Relaxed structures: Fd-3m ZnGa2O4(100) on Fm-3m SrS(100)

1 cell of ZnGa2O4(100) on 2 of SrS(100), with [01-1] along [001]; the film is strained by +2.4% and +2.4% in the plane and −2.8% along its normal. The learned potential PET-MAD placed the film on the substrate, for up to three pairs of terminations. DFT then relaxed up to 6 Å on each side of the interface, with the rest of the substrate held and the rest of the film rigid, and the same atoms of each slab alone.

The interface (18 Ga, 36 O, 12 S, 12 Sr and 9 Zn atoms), relaxed in r2SCAN+rVV10:
87
Lattice="4.2603 4.2603 0 -4.2603 4.2603 0 0 0 50.4" pbc="T T F"
S 0.004 0.003 7.299
Sr -2.126 2.133 7.345
S 0.004 4.264 7.299
Sr -2.126 6.393 7.345
S -2.127 2.134 10.302
S 2.133 2.134 10.302
Sr -4.255 4.264 10.287
Sr 0.005 4.264 10.287
S 0 0 13.309
Sr -2.13 2.13 13.309
Sr 2.13 2.13 13.309
S 0 4.26 13.309
Sr 0 0 16.322
S -2.13 2.13 16.322
S 2.13 2.13 16.322
Sr 0 4.26 16.322
S -4.24 4.278 19.308
S -0.022 4.279 19.334
Sr 2.131 6.382 19.308
Sr 2.128 2.168 19.361
S 2.129 2.245 22.331
Sr -4.16 4.266 22.31
Sr -0.094 4.29 22.387
S 2.125 6.378 22.425
O -0.275 0.72 24.528
O 0.453 4.811 24.648
Ga 2.211 5.261 24.559
Zn 0.739 1.691 25.754
Ga 0.024 5.22 26.443
O 2.131 5.413 26.529
O -2.007 5.049 26.601
O 0.206 7.149 26.591
O -0.168 3.146 26.688
Ga -2.199 3.058 26.826
Zn 3.297 4.119 27.548
O -0.068 5.095 28.498
Ga 0.062 3.115 28.622
Ga -2.045 5.261 28.624
O 0.19 1.085 28.665
O 2.077 2.994 28.656
O -1.965 3.244 28.685
Zn 1.076 6.26 29.634
Ga 0.063 0.981 30.631
O 0.175 2.995 30.57
Ga 2.193 3.112 30.632
O -2.179 5.359 30.569
O 2.306 5.126 30.693
O -0.048 7.489 30.695
Zn -1.002 4.177 31.642
O -0.053 0.869 32.591
O 2.311 3.224 32.592
O -2.183 3 32.716
Ga 2.194 5.241 32.653
O 0.18 5.353 32.715
Ga 0.064 7.371 32.654
Zn 1.127 2.047 33.663
O 2.081 5.359 34.612
O 0.175 7.255 34.613
Ga -2.067 3.112 34.675
O -0.048 3.229 34.738
O -1.954 5.126 34.736
Ga 0.063 5.242 34.675
Zn 3.258 4.177 35.685
O -1.949 3.224 36.635
O -0.053 5.129 36.634
Ga 0.064 3.111 36.697
Ga -2.067 5.241 36.696
O 0.18 1.093 36.758
O 2.077 3 36.759
Zn 1.076 6.359 37.699
Ga 0.082 0.962 38.715
O 0.175 2.973 38.653
Ga 2.215 3.114 38.71
O 2.332 5.149 38.655
O -2.192 5.36 38.661
O -0.065 7.516 38.844
Zn -1.1 4.091 39.701
Ga 2.121 5.353 40.521
O 2.243 3.355 40.646
O 0.177 5.268 40.694
O -0.111 0.945 40.761
O -2.277 2.952 40.783
Ga 0.041 7.415 40.934
Zn 0.757 2.474 41.627
Ga -0.093 5.156 42.613
O -0.312 6.888 42.724
O 0.21 3.517 43.069

The strained slab of Fd-3m ZnGa2O4(100) alone (18 Ga, 36 O and 9 Zn atoms), relaxed in r2SCAN+rVV10:
63
Lattice="4.2603 4.2603 0 -4.2603 4.2603 0 0 0 32" pbc="T T F"
O -0.354 1.12 6.604
O 0.523 4.932 6.94
Ga 2.256 5.122 7.04
Zn 0.68 1.671 8.05
Ga 0.007 5.25 8.732
O -2.034 5.092 8.914
O 0.224 7.192 8.892
O -0.18 3.183 9.014
O 2.163 5.384 8.963
Ga -2.178 3.064 9.148
Zn 3.335 4.111 9.958
O -0.083 5.138 10.819
O 0.197 1.121 11.012
O 2.072 3.016 11.004
Ga 0.06 3.158 10.952
O -1.973 3.275 11.011
Ga -2.052 5.286 10.953
Zn 1.074 6.285 11.962
O 0.172 3.023 12.908
O -2.182 5.387 12.907
Ga 0.06 1.01 12.97
Ga 2.19 3.14 12.971
O 2.303 5.154 13.031
O -0.051 7.518 13.033
Zn -1.005 4.206 13.98
O -0.056 0.898 14.929
O 2.308 3.253 14.93
Ga 2.191 5.27 14.991
Ga 0.061 7.4 14.992
O -2.186 3.029 15.054
O 0.177 5.382 15.054
Zn 1.124 2.076 16.002
Ga -2.07 3.14 17.014
Ga 0.06 5.27 17.013
O 2.078 5.387 16.95
O 0.172 7.284 16.951
O -0.051 3.258 17.076
O -1.958 5.154 17.075
Zn 3.255 4.206 18.023
Ga 0.061 3.14 19.035
O -1.952 3.253 18.974
O -0.056 5.158 18.973
Ga -2.07 5.27 19.034
O 0.177 1.122 19.097
O 2.074 3.029 19.097
Zn 1.073 6.387 20.038
O 0.172 3.002 20.992
Ga 2.212 3.143 21.048
O 2.329 5.178 20.993
O -2.195 5.388 20.999
Ga 0.079 0.991 21.054
O -0.068 7.545 21.183
Zn -1.103 4.12 22.039
Ga 2.118 5.381 22.86
O 2.24 3.383 22.985
O 0.174 5.296 23.032
O -0.114 0.974 23.1
O -2.28 2.981 23.121
Ga 0.037 7.443 23.272
Zn 0.754 2.502 23.965
Ga -0.096 5.185 24.952
O -0.315 6.917 25.063
O 0.207 3.545 25.408

The interface (18 Ga, 36 O, 12 S, 12 Sr and 9 Zn atoms), relaxed in r2SCAN+rVV10:
87
Lattice="4.2603 4.2603 0 -4.2603 4.2603 0 0 0 50.4" pbc="T T F"
S 0.004 0.003 7.343
S 0.004 4.264 7.343
Sr -2.126 2.133 7.388
Sr -2.126 6.393 7.388
S -2.127 2.134 10.346
S 2.133 2.134 10.346
Sr -4.255 4.264 10.33
Sr 0.005 4.264 10.33
S 0 0 13.352
Sr -2.13 2.13 13.352
Sr 2.13 2.13 13.352
S 0 4.26 13.352
Sr 0 0 16.365
S -2.13 2.13 16.365
S 2.13 2.13 16.365
Sr 0 4.26 16.365
Sr 2.103 2.144 19.353
S -0.057 4.253 19.395
S 4.252 4.252 19.35
Sr 2.097 6.364 19.391
S 2.085 6.288 22.296
Sr -0.005 0.007 22.36
S 1.999 2.251 22.526
Sr -0.155 4.216 22.472
Ga -1.244 6.338 24.643
O 0.011 7.608 24.551
O -1.18 4.548 24.69
Zn -2.635 3.621 25.494
O 2.464 2.624 26.447
O 0.789 4.525 26.645
O 0.391 0.64 26.712
O -1.482 2.408 26.662
Ga 2.68 4.637 26.708
Ga 0.501 2.655 26.765
Zn -0.496 5.685 27.568
O 2.796 4.788 28.64
Ga -1.638 2.544 28.652
O 0.386 2.456 28.668
O -1.719 4.571 28.697
Ga -3.721 4.7 28.656
O 0.626 6.928 28.69
Zn 1.591 3.634 29.695
O -1.724 2.674 30.607
O -3.631 4.57 30.608
Ga -1.613 4.687 30.67
O 0.407 4.804 30.733
O -1.5 6.701 30.731
Ga 0.517 6.817 30.67
Zn -0.548 1.492 31.68
O -1.495 4.799 32.63
O 0.401 6.705 32.629
Ga 0.519 4.686 32.692
Ga -1.612 6.817 32.691
O 0.635 2.668 32.754
O 2.532 4.575 32.754
Zn -2.679 3.622 33.702
O 2.536 2.674 34.65
Ga 0.517 2.556 34.713
O 0.63 4.57 34.651
Ga 2.648 4.687 34.714
O 0.407 0.544 34.776
O -1.5 2.441 34.775
Zn -0.548 5.752 35.723
O 0.401 2.444 36.672
Ga -1.612 2.556 36.734
Ga -3.741 4.686 36.735
O 2.766 4.799 36.673
O -1.728 4.575 36.797
O 0.635 6.929 36.797
Zn 1.579 3.626 37.703
O -1.726 2.672 38.705
O -3.628 4.566 38.703
Ga -1.618 4.701 38.751
O 0.391 4.793 38.766
O -1.485 6.715 38.755
Ga 0.534 6.808 38.764
Zn -0.595 1.433 39.757
Ga 0.519 4.642 40.699
O -1.459 4.886 40.705
Ga -1.612 6.89 40.674
O 2.429 4.529 40.824
O 0.389 6.67 40.753
O 0.662 2.641 40.917
Zn -2.651 3.657 41.93
Ga -0.23 1.861 42.613
O -3.909 4.56 42.939
O -1.207 3.198 43.02

The strained slab of Fd-3m ZnGa2O4(100) alone (18 Ga, 36 O and 9 Zn atoms), relaxed in r2SCAN+rVV10:
63
Lattice="4.2603 4.2603 0 -4.2603 4.2603 0 0 0 32" pbc="T T F"
O -2.335 5.112 6.696
O 0.6 6.603 6.779
Ga -0.978 6.065 7.099
Zn -2.773 3.641 7.756
O 2.506 2.697 8.787
O -1.528 2.426 8.948
O 0.612 4.457 8.881
O 0.26 0.569 8.994
Ga 0.508 2.546 8.996
Ga 2.511 4.685 9.023
Zn -0.549 5.697 9.931
O 0.349 2.42 10.93
Ga -1.666 2.571 10.93
Ga -3.818 4.672 10.943
O 2.687 4.811 10.942
O -1.79 4.57 10.995
O 0.576 6.925 10.998
Zn 1.516 3.612 11.983
O -1.786 2.668 12.9
O -3.692 4.564 12.901
Ga -1.674 4.681 12.964
O 0.346 4.798 13.026
O -1.561 6.695 13.025
Ga 0.456 6.811 12.963
Zn -0.609 1.486 13.973
O -1.556 4.793 14.924
O 0.34 6.699 14.922
O 0.574 2.663 15.047
O 2.471 4.569 15.047
Ga 0.458 4.68 14.985
Ga -1.673 6.811 14.984
Zn -2.74 3.617 15.995
O 2.475 2.668 16.943
O 0.568 4.564 16.944
Ga 0.456 2.551 17.006
Ga 2.586 4.681 17.007
O 0.346 0.538 17.069
O -1.561 2.435 17.068
Zn -0.609 5.747 18.017
O 0.34 2.439 18.966
Ga -1.673 2.551 19.027
Ga -3.803 4.68 19.028
O 2.704 4.793 18.967
O -1.789 4.569 19.09
O 0.574 6.923 19.09
Zn 1.518 3.62 19.996
O -1.787 2.666 20.998
O -3.689 4.56 20.996
Ga -1.68 4.695 21.044
O -1.546 6.71 21.048
O 0.33 4.787 21.06
Ga 0.472 6.802 21.057
Zn -0.656 1.427 22.05
Ga 2.587 2.624 22.968
Ga 0.457 4.636 22.992
O -1.52 4.88 22.998
O 0.328 6.664 23.046
O 2.368 4.523 23.117
O 0.601 2.635 23.21
Zn -2.712 3.651 24.223
Ga -0.292 1.855 24.907
O 0.29 0.294 25.232
O -1.269 3.192 25.313
